Relaxed point defects in CsSnCuS3 (P4/mcc)

Each is one defect in a periodic cell, named by the atoms that it adds and removes. Nearby atoms may have rearranged, and its site needn't be the most stable one. Unless it was free, the lattice is the bulk crystal's, which may come from another functional.

Ni in place of one Cu atom (Cs16Cu15NiS48Sn16, charge +1, atomic moments summing to 1.8 μB), loosely relaxed in r2SCAN:
96
Lattice="8.8671 8.8671 0 -8.8671 8.8671 0 0 0 18.87" pbc="T T T"
S -5.535 7.351 0.013
S 3.188 7.542 0.015
S 5.873 9.938 0.041
S -1.174 14.744 0.026
S -2.86 9.762 0.067
S 1.214 12.051 0.08
Sn 0.04 4.698 1.362
Sn -4.219 8.535 1.705
Sn 4.55 8.694 1.726
Sn -0.001 13.426 1.75
Cs -4.474 13.163 1.913
Cs 4.347 13.152 1.88
Cs 0.014 0.097 2.333
Cs 0.095 9.046 2.261
S -1.26 3.507 3.04
S 1.352 5.756 3.045
S -5.541 10.02 3.008
S 5.874 7.231 3.068
S 3.248 10.177 3.059
S -1.456 12.08 3.075
S 1.488 14.719 3.098
S -2.875 7.186 3.266
Cu -1.697 5.354 4.23
Ni 0.474 4.171 4.398
Cu -4.242 10.014 4.707
Cu 4.565 10.068 4.743
Cu 4.591 7.436 4.778
Cu -1.432 13.419 4.754
Cu 1.229 13.42 4.786
Cu -4.29 7.397 4.879
S 1.098 3.177 6.252
S -1.677 6.031 6.317
S -5.755 7.403 6.448
S 3.169 7.432 6.389
S 5.867 10.283 6.426
S 1.271 12.049 6.43
S -3.038 10.279 6.457
S -1.639 14.701 6.465
Cs 4.225 4.317 7.435
Cs 0.084 8.955 7.417
Cs -8.827 8.834 7.48
Cs 4.285 13.211 7.516
Sn -0.297 4.566 7.617
Sn -4.382 8.819 7.79
Sn 4.521 8.829 7.766
Sn -0.179 13.359 7.796
S -1.441 3.218 9.316
S 1.022 5.818 9.268
S 3.147 10.046 9.431
S -3.073 7.635 9.505
S 5.817 7.633 9.489
S -5.746 10.042 9.454
S -1.334 11.988 9.496
S 1.071 14.663 9.491
Sn -0.17 4.508 11.004
Sn -4.418 8.86 11.187
Sn 4.469 8.863 11.161
Sn -0.128 13.325 11.196
Cs 4.398 4.43 11.276
Cs 4.298 13.288 11.323
Cs 0.004 8.896 11.652
Cs -0.01 17.7 11.711
S 1.332 3.168 12.267
S -1.578 5.823 12.409
S -5.764 7.422 12.528
S 3.12 7.419 12.493
S -3.117 10.347 12.523
S 5.776 10.36 12.481
S 1.352 11.996 12.511
S -1.561 14.65 12.567
Cu 1.265 4.534 13.918
Cu -1.406 4.419 14.024
Cu -4.33 7.448 14.124
Cu 4.492 7.491 14.147
Cu 4.501 10.135 14.192
Cu -1.365 13.331 14.249
Cu 1.282 13.346 14.177
Cu -4.344 10.09 14.262
S 1.491 5.819 15.619
S -1.428 3.055 15.682
S -2.915 7.252 15.728
S 5.859 7.332 15.802
S 3.193 10.218 15.888
S -1.419 11.997 15.93
S 1.504 14.661 15.857
S -5.596 10.135 16.005
Cs 0.1 8.926 16.685
Cs -8.802 8.865 16.764
Sn -0.009 4.506 16.906
Cs 4.457 13.202 16.903
Cs -4.45 13.264 16.921
Sn -4.211 8.615 17.192
Sn 4.538 8.749 17.186
Sn 0.031 13.374 17.222
S -1.243 5.916 18.591
S 1.215 3.232 18.697

Ni in place of one Cu atom (Cs16Cu15NiS48Sn16, charge -1), loosely relaxed in r2SCAN:
96
Lattice="8.8671 8.8671 0 -8.8671 8.8671 0 0 0 18.87" pbc="T T T"
S -5.815 7.692 0.011
S -3.12 10.101 0.006
S -1.191 14.634 0.006
S 1.259 3.008 0.087
S -1.12 5.662 0.204
Sn -4.491 8.929 1.718
Sn 4.435 8.879 1.695
Sn 0.02 13.289 1.699
Cs -4.408 4.478 1.918
Cs -4.392 13.314 1.885
Sn 0.173 4.305 1.996
Cs -0.021 8.807 2.132
Cs -0.007 0.034 2.178
S -1.607 3.009 3.031
S 1.646 5.955 3.039
S 5.776 7.436 3.04
S 3.09 10.33 3.029
S -1.425 11.952 3.044
S -3.149 7.479 3.051
S -5.806 10.413 3.055
S 1.453 14.634 3.051
Ni 1.316 4.374 4.376
Cu -1.303 4.364 4.693
Cu -4.471 7.561 4.734
Cu 4.401 7.556 4.685
Cu -4.487 10.224 4.737
Cu 4.441 10.206 4.696
Cu -1.334 13.291 4.72
Cu 1.32 13.294 4.722
S 1.354 3.06 6.048
S -1.523 5.741 6.348
S -5.797 7.398 6.411
S 3.088 7.47 6.381
S -3.115 10.293 6.391
S 5.764 10.331 6.385
S 1.424 11.955 6.397
S -1.505 14.607 6.407
Cs -0.014 0.018 7.243
Cs -0.026 8.796 7.247
Cs 4.27 4.397 7.331
Cs 4.422 13.281 7.531
Sn -0.009 4.349 7.573
Sn -4.45 8.85 7.738
Sn 4.432 8.889 7.736
Sn -0.033 13.284 7.738
S 1.224 5.7 9.328
S -1.189 3.029 9.389
S -3.104 7.657 9.441
S 5.775 7.673 9.431
S -5.79 10.077 9.423
S 3.092 10.089 9.448
S -1.215 11.935 9.443
S 1.18 14.637 9.426
Sn 0.032 4.388 11.045
Sn -4.44 8.884 11.131
Sn 4.439 8.874 11.132
Sn -0.009 13.291 11.13
Cs 4.437 4.449 11.208
Cs -4.411 4.437 11.337
Cs -0.005 0.022 11.554
Cs 0.009 8.835 11.553
S -1.402 5.705 12.443
S 1.49 3.119 12.461
S -5.771 7.425 12.47
S 3.114 7.406 12.469
S -3.101 10.34 12.464
S 5.766 10.319 12.492
S 1.455 11.97 12.474
S -1.461 14.625 12.474
Cu 4.442 7.538 14.149
Cu -4.429 10.204 14.146
Cu -1.275 4.418 14.169
Cu 1.321 4.409 14.181
Cu -4.457 7.558 14.163
Cu 4.427 10.192 14.165
Cu -1.328 13.296 14.154
Cu 1.329 13.3 14.155
S -3.134 7.43 15.849
S 5.772 7.419 15.83
S -5.777 10.327 15.811
S 3.09 10.319 15.839
S -1.442 11.959 15.83
S 1.458 14.631 15.833
S -1.432 3.125 15.887
S 1.424 5.705 15.898
Cs 0.001 0.024 16.776
Cs -0.007 8.803 16.784
Cs -4.412 4.433 17.01
Cs 4.422 4.431 16.972
Sn -4.465 8.889 17.192
Sn 4.439 8.871 17.178
Sn 0.009 13.292 17.176
Sn 0.022 4.385 17.337
S 3.107 7.656 18.866
S 5.779 10.087 18.865
S 1.219 11.949 18.868

Ni in place of one Cu atom (Cs16Cu15NiS48Sn16, atomic moments summing to 0.9 μB), loosely relaxed in r2SCAN:
96
Lattice="8.8671 8.8671 0 -8.8671 8.8671 0 0 0 18.87" pbc="T T T"
S 3.189 7.557 0.022
S -2.867 9.802 0.032
S 5.861 9.948 0.049
S -1.186 14.745 0.009
S 1.199 12.048 0.077
Sn -0.033 4.663 1.471
Sn -4.189 8.551 1.706
Sn 4.542 8.707 1.736
Sn -0.024 13.428 1.74
Cs 4.385 13.165 1.901
Cs 4.252 4.334 2.028
Cs 0.067 8.987 2.288
Cs 0.014 0.212 2.455
S -5.534 10.03 2.998
S -1.312 3.481 3.139
S 1.278 5.78 3.098
S 5.884 7.247 3.061
S 3.225 10.183 3.062
S -1.496 12.09 3.053
S 1.466 14.724 3.084
S -2.871 7.141 3.215
Cu -1.696 5.375 4.31
Ni 0.534 4.079 4.374
Cu -4.235 10.006 4.697
Cu 4.553 10.079 4.739
Cu -1.454 13.424 4.736
Cu -4.27 7.369 4.838
Cu 4.606 7.446 4.776
Cu 1.213 13.425 4.774
S 1.114 3.101 6.207
S -1.725 6.052 6.4
S -5.737 7.398 6.411
S 3.184 7.426 6.387
S -3.014 10.267 6.436
S 5.868 10.274 6.416
S 1.274 12.047 6.414
S -1.653 14.694 6.459
Cs 4.161 4.282 7.365
Cs 0.089 8.897 7.385
Sn -0.261 4.532 7.528
Cs -8.813 8.858 7.453
Cs 4.33 13.211 7.482
Sn -4.357 8.799 7.761
Sn 4.529 8.825 7.764
Sn -0.182 13.352 7.779
S 1.056 5.797 9.242
S -1.418 3.192 9.298
S -5.734 10.032 9.414
S 3.152 10.04 9.429
S -3.064 7.625 9.495
S 5.827 7.641 9.493
S -1.326 11.98 9.484
S 1.066 14.662 9.47
Sn -0.154 4.497 10.953
Cs 4.381 4.436 11.223
Sn -4.413 8.862 11.157
Sn 4.473 8.864 11.164
Sn -0.125 13.326 11.181
Cs 4.333 13.293 11.29
Cs 0.01 8.865 11.632
Cs 8.848 8.863 11.696
S 1.34 3.174 12.262
S -1.549 5.798 12.396
S -5.773 7.427 12.493
S 3.13 7.414 12.498
S -3.113 10.355 12.493
S 5.765 10.365 12.494
S 1.361 12 12.495
S -1.567 14.651 12.545
Cu 1.274 4.502 13.945
Cu -1.381 4.404 14.023
Cu -4.353 7.463 14.099
Cu 4.496 7.489 14.155
Cu -4.342 10.111 14.234
Cu 4.489 10.148 14.205
Cu -1.377 13.338 14.232
Cu 1.285 13.343 14.167
S -1.418 3.048 15.689
S 1.49 5.778 15.658
S -2.938 7.276 15.703
S 5.859 7.332 15.813
S 1.495 14.657 15.849
S 3.183 10.226 15.903
S -1.426 11.997 15.908
S -5.602 10.158 15.97
Cs 0.084 8.886 16.722
Cs -8.786 8.88 16.833
Cs 4.476 13.226 16.92
Sn -0.02 4.486 16.971
Cs -4.451 13.255 17.006
Sn -4.222 8.644 17.18
Sn 4.539 8.755 17.194
Sn 0.02 13.369 17.215
S -1.279 5.881 18.607
S 1.169 3.212 18.759
S -5.536 7.389 18.868
